Relaxed structures: Nb3S

In Nb3S, one Nb atom in 24 (4-fold site) was replaced by Zr or Ta. All runs used one cell of 32 atoms, in which the atoms and the lattice relaxed.

Zr substituting for Nb (4-fold site) in Nb3S (C2), 1 in 24, relaxed in r2SCAN:
32
Lattice="-5.1823 -5.1839 2.4402 -5.1828 5.183 -2.4432 -0.0029 -0.0016 -9.7702" pbc="T T T"
Nb -4.218 4.214 -11.041
Nb -7.257 3.103 -10.824
Nb -6.659 0.008 -9.759
Nb -3.709 0.005 -9.771
S -5.181 2.181 -9.77
Nb -0.981 0.951 -8.61
Nb -6.154 4.207 -8.503
Nb -5.186 -1.455 -7.327
S -7.374 0.01 -7.327
S -3.004 -0.019 -7.332
Nb -5.182 1.467 -7.331
Nb -8.297 -2.064 -6.28
Nb -2.092 2.04 -6.286
Nb -4.213 4.21 -6.154
Nb -3.125 -3.107 -5.931
Nb -7.24 3.117 -5.942
S -5.229 -2.194 -4.929
Nb -6.661 0.001 -4.894
Nb -3.711 0.008 -4.888
S -5.182 2.177 -4.89
Nb -3.12 3.103 -3.828
Nb -4.228 -4.228 -3.625
Nb -6.15 4.212 -3.619
Nb -8.281 2.048 -3.499
S -2.985 0.032 -2.456
Zr -5.18 -1.458 -2.449
S -7.377 0.01 -2.427
Nb -5.183 1.497 -2.443
Nb -6.133 -4.229 -1.273
Nb -9.397 0.953 -1.152
S -5.142 -2.19 0.038
Nb -7.239 -3.105 1.053

Zr substituting for Nb (4-fold site) in Nb3S (C2), 1 in 24, relaxed in PBEsol:
32
Lattice="-5.132 -5.1334 2.4201 -5.1353 5.135 -2.4235 -0.0032 -0.0018 -9.6909" pbc="T T T"
Nb -4.183 4.174 -10.948
Nb -7.19 3.08 -10.741
Nb -6.596 0.008 -9.685
Nb -3.676 0.006 -9.691
S -5.138 2.15 -9.69
Nb -0.968 0.944 -8.536
Nb -6.097 4.173 -8.438
Nb -5.135 -1.44 -7.268
S -7.292 0.006 -7.272
S -2.986 -0.012 -7.273
Nb -5.134 1.456 -7.269
Nb -8.222 -2.044 -6.224
Nb -2.069 2.027 -6.231
Nb -4.177 4.173 -6.099
Nb -9.32 0.945 -6.024
Nb -3.091 -3.082 -5.889
Nb -7.172 3.092 -5.9
S -5.168 -2.161 -4.886
Nb -6.599 0.004 -4.856
Nb -3.676 0.004 -4.85
S -5.139 2.146 -4.845
Nb -3.094 3.074 -3.794
Nb -8.204 2.036 -3.475
Zr -5.132 -1.447 -2.428
S -7.302 0.013 -2.41
S -2.965 0.032 -2.436
Nb -5.136 1.476 -2.42
Nb -6.073 -4.188 -1.258
Nb -0.956 -0.957 -1.169
Nb -9.31 0.946 -1.149
S -5.096 -2.159 0.037
Nb -7.172 -3.074 1.049

Zr substituting for Nb (4-fold site) in Nb3S (C2), 1 in 24, relaxed in HSE06:
32
Lattice="-5.1479 -5.1541 2.4331 -5.1479 5.1538 -2.4337 -0.0005 -0.0005 -9.7346" pbc="T T T"
Nb -7.207 3.082 -10.779
Nb -6.61 0.01 -9.719
Nb -3.684 0.003 -9.735
S -5.14 2.174 -9.736
Nb -9.333 -0.963 -8.56
Nb -0.978 0.947 -8.574
Nb -6.113 4.181 -8.477
Nb -5.149 -1.442 -7.299
S -7.328 0.012 -7.296
S -2.978 -0.02 -7.305
Nb -5.147 1.457 -7.306
Nb -8.234 -2.052 -6.257
Nb -2.078 2.026 -6.262
Nb -3.103 -3.089 -5.906
Nb -7.194 3.1 -5.918
S -5.196 -2.187 -4.911
Nb -6.611 0.001 -4.87
Nb -3.686 0.01 -4.871
S -5.148 2.172 -4.874
Nb -3.098 3.088 -3.816
Nb -9.326 -0.969 -3.694
Nb -4.195 -4.2 -3.614
Nb -6.111 4.186 -3.61
Nb -8.226 2.038 -3.483
Zr -5.146 -1.447 -2.44
S -7.33 0.016 -2.413
S -2.961 0.034 -2.448
Nb -5.148 1.485 -2.436
Nb -6.094 -4.199 -1.261
Nb -9.334 0.951 -1.15
S -5.108 -2.181 0.04
Nb -7.194 -3.084 1.047

Ta substituting for Nb (4-fold site) in Nb3S (C2), 1 in 24, relaxed in r2SCAN:
32
Lattice="-5.17 -5.1703 2.4384 -5.1677 5.1696 -2.4349 0.0034 0.0016 -9.7433" pbc="T T T"
Nb -4.2 4.204 -11.011
S -5.166 2.179 -9.742
Nb -3.104 3.108 -8.68
Nb -0.961 0.965 -8.572
Nb -2.062 -2.062 -8.368
Nb -8.271 2.062 -8.365
Nb -5.166 -1.46 -7.303
S -7.344 0 -7.303
S -2.991 0.004 -7.311
Nb -5.166 1.465 -7.304
Nb -4.201 4.205 -6.138
Nb -0.965 -0.963 -6.041
S -5.167 -2.178 -4.869
Nb -6.63 -0.006 -4.862
Nb -3.703 -0.001 -4.868
S -5.17 2.179 -4.868
Nb -7.228 -3.106 -3.806
Nb -4.204 -4.201 -3.602
Nb -2.063 -2.057 -3.496
Ta -5.167 -1.477 -2.433
S -7.349 0.007 -2.429
S -2.987 0.01 -2.441
Nb -5.166 1.454 -2.434
Nb -8.273 -2.062 -1.375
Nb -6.129 -4.199 -1.266
Nb -0.967 -0.964 -1.17
Nb -3.107 -3.105 -1.062
S -5.167 -2.177 0.004
Nb -6.632 -0.004 -0.002
Nb -3.707 -0.007 -0.009
Nb -7.231 -3.104 1.065
Nb -4.208 -4.205 1.271

Ta substituting for Nb (4-fold site) in Nb3S (C2), 1 in 24, relaxed in PBEsol:
32
Lattice="-5.1213 -5.1212 2.4162 -5.1216 5.1213 -2.4165 -0.0002 0.0009 -9.6635" pbc="T T T"
Nb -4.168 4.166 -10.917
S -5.124 2.148 -9.663
Nb -3.08 3.079 -8.607
Nb -0.954 0.954 -8.498
Nb -2.045 -2.041 -8.305
Nb -8.198 2.043 -8.304
Nb -5.121 -1.447 -7.246
S -7.268 0 -7.248
S -2.978 0.003 -7.25
Nb -5.121 1.45 -7.246
Nb -4.168 4.167 -6.085
Nb -0.956 -0.951 -5.996
S -5.121 -2.147 -4.834
Nb -6.572 -0.003 -4.829
Nb -3.672 -0.001 -4.828
S -5.124 2.147 -4.829
Nb -7.163 -3.078 -3.774
Nb -3.078 3.079 -3.778
Nb -4.167 -4.163 -3.579
Nb -2.042 -2.037 -3.472
Ta -5.119 -1.463 -2.416
S -7.272 0.005 -2.414
S -2.971 0.009 -2.42
Nb -5.12 1.444 -2.414
Nb -6.071 -4.162 -1.253
Nb -0.955 -0.953 -1.164
Nb -3.078 -3.077 -1.059
S -5.118 -2.147 0.004
Nb -6.571 -0.002 -0.006
Nb -3.673 -0.004 -0.006
Nb -7.164 -3.076 1.059
Nb -4.169 -4.167 1.255

Ta substituting for Nb (4-fold site) in Nb3S (C2), 1 in 24, relaxed in HSE06:
32
Lattice="-5.1362 -5.1331 2.4286 -5.1361 5.1338 -2.4269 0.0016 -0.003 -9.7174" pbc="T T T"
Nb -7.184 3.079 -10.771
S -5.131 2.166 -9.717
Nb -9.307 -0.963 -8.546
Nb -0.963 0.956 -8.545
Nb -6.097 4.17 -8.457
Nb -5.135 -1.451 -7.292
S -7.305 0.005 -7.283
S -2.967 -0.004 -7.287
Nb -5.135 1.449 -7.287
Nb -8.22 -2.047 -6.229
Nb -2.051 2.045 -6.231
Nb -3.087 -3.084 -5.916
S -5.142 -2.17 -4.867
Nb -6.587 -0.006 -4.85
Nb -3.683 -0.003 -4.851
S -5.134 2.167 -4.857
Nb -9.307 -0.961 -3.686
Nb -4.177 -4.167 -3.601
Nb -6.097 4.169 -3.598
Nb -2.047 -2.048 -3.484
Ta -5.134 -1.465 -2.434
S -7.308 0.01 -2.422
S -2.961 0.004 -2.43
Nb -5.135 1.445 -2.428
Nb -8.219 -2.047 -1.373
Nb -2.051 2.049 -1.371
Nb -6.095 -4.17 -1.261
Nb -3.087 -3.082 -1.059
S -5.137 -2.168 -0.001
Nb -6.588 -0.001 0
Nb -3.685 -0.006 -0.003
Nb -4.178 -4.171 1.26

Ta substituting for Nb (4-fold site) in Nb3S (C2), 1 in 24, relaxed in HISS:
32
Lattice="-5.1213 -5.1189 2.4271 -5.1206 5.1185 -2.4262 0.0008 -0.0008 -9.7084" pbc="T T T"
Nb -4.157 4.155 -10.967
Nb -7.167 3.07 -10.763
S -5.12 2.17 -9.708
Nb -3.076 3.074 -8.65
Nb -0.961 0.959 -8.536
Nb -8.195 2.043 -8.336
Nb -5.121 -1.442 -7.279
S -7.291 0 -7.279
S -2.951 -0.002 -7.283
Nb -5.12 1.441 -7.28
Nb -2.045 2.043 -6.226
Nb -0.964 -0.963 -6.023
S -5.123 -2.172 -4.858
S -5.121 2.171 -4.853
Nb -6.564 -0.007 -4.847
Nb -3.676 -0.002 -4.848
Nb -9.277 -0.962 -3.684
Nb -4.161 -4.155 -3.598
Nb -2.046 -2.042 -3.481
Ta -5.12 -1.457 -2.429
S -7.295 0.011 -2.421
S -2.943 0.011 -2.432
Nb -5.12 1.436 -2.427
Nb -8.193 -2.044 -1.375
Nb -6.077 -4.152 -1.259
Nb -0.964 -0.963 -1.17
Nb -3.077 -3.073 -1.059
S -5.119 -2.167 0.005
Nb -6.565 -0.002 -0.004
Nb -3.678 -0.007 -0.007
Nb -7.166 -3.07 1.056
Nb -4.164 -4.157 1.26
